Relaxed crystal structures

LuCoPb (P-62m), relaxed in r2SCAN:
{"group": "P-62m", "cell": {"a": 7.512, "c": 3.694}, "sites": [["Lu", "3g", 0.6085, 0, 0.5], ["Pb", "3f", 0.2685, 0, 0], ["Co", "2c", "1/3", "2/3", 0], ["Co", "1b", 0, 0, 0.5]]}

LuCoPb (P-62m), no spin, relaxed in r2SCAN:
{"group": "P-62m", "cell": {"a": 7.463, "c": 3.623}, "sites": [["Lu", "3g", 0.6006, 0, 0.5], ["Pb", "3f", 0.2687, 0, 0], ["Co", "2c", "1/3", "2/3", 0], ["Co", "1b", 0, 0, 0.5]]}

Lu3Ni2Pb4 (P-6), relaxed in r2SCAN:
{"group": "P-6", "cell": {"a": 7.53, "c": 4.16}, "sites": [["Lu", "3k", 0.6126, 0.0306, 0.5], ["Pb", "3j", 0.2629, 0.0266, 0], ["Pb", "1c", "1/3", "2/3", 0], ["Ni", "1e", "2/3", "1/3", 0], ["Ni", "1b", 0, 0, 0.5]]}

Lu3Ni2Tl4 (P-6), relaxed in r2SCAN:
{"group": "P-6", "cell": {"a": 7.719, "c": 3.704}, "sites": [["Lu", "3k", 0.616, 0.0365, 0.5], ["Tl", "3j", 0.2589, 0.0106, 0], ["Tl", "1c", "1/3", "2/3", 0], ["Ni", "1e", "2/3", "1/3", 0], ["Ni", "1b", 0, 0, 0.5]]}

Lu2NiPb2 (C2/m), relaxed in r2SCAN:
{"group": "C2/m", "cell": {"a": 10.878, "b": 4.284, "c": 11.068, "beta": 116.19}, "sites": [["Lu", "4i", -0.0045, 0, 0.3286], ["Lu", "4i", 0.1789, 0, 0.1304], ["Ni", "4i", 0.2972, 0, 0.682], ["Pb", "4i", 0.3376, 0, 0.4446], ["Pb", "4i", 0.4531, 0, 0.1148]]}

LuNiPb (P-62m), relaxed in PBEsol:
{"group": "P-62m", "cell": {"a": 7.398, "c": 3.674}, "sites": [["Lu", "3g", 0.6002, 0, 0.5], ["Pb", "3f", 0.2677, 0, 0], ["Ni", "2c", "1/3", "2/3", 0], ["Ni", "1b", 0, 0, 0.5]]}

LuPdPb (P-62m), relaxed in r2SCAN:
{"group": "P-62m", "cell": {"a": 7.747, "c": 3.764}, "sites": [["Lu", "3g", 0.6038, 0, 0.5], ["Pb", "3f", 0.2711, 0, 0], ["Pd", "2c", "1/3", "2/3", 0], ["Pd", "1b", 0, 0, 0.5]]}

LuPb (Pm-3m), relaxed in r2SCAN:
{"group": "Pm-3m", "cell": {"a": 3.784}, "sites": [["Lu", "1a", 0, 0, 0], ["Pb", "1b", 0.5, 0.5, 0.5]]}

LuPb2 (Cmcm), relaxed in r2SCAN:
{"group": "Cmcm", "cell": {"a": 4.487, "b": 16.419, "c": 4.469}, "sites": [["Lu", "4c", 0, 0.0945, 0.25], ["Pb", "4c", 0, 0.7481, 0.25], ["Pb", "4c", 0, 0.4313, 0.25]]}
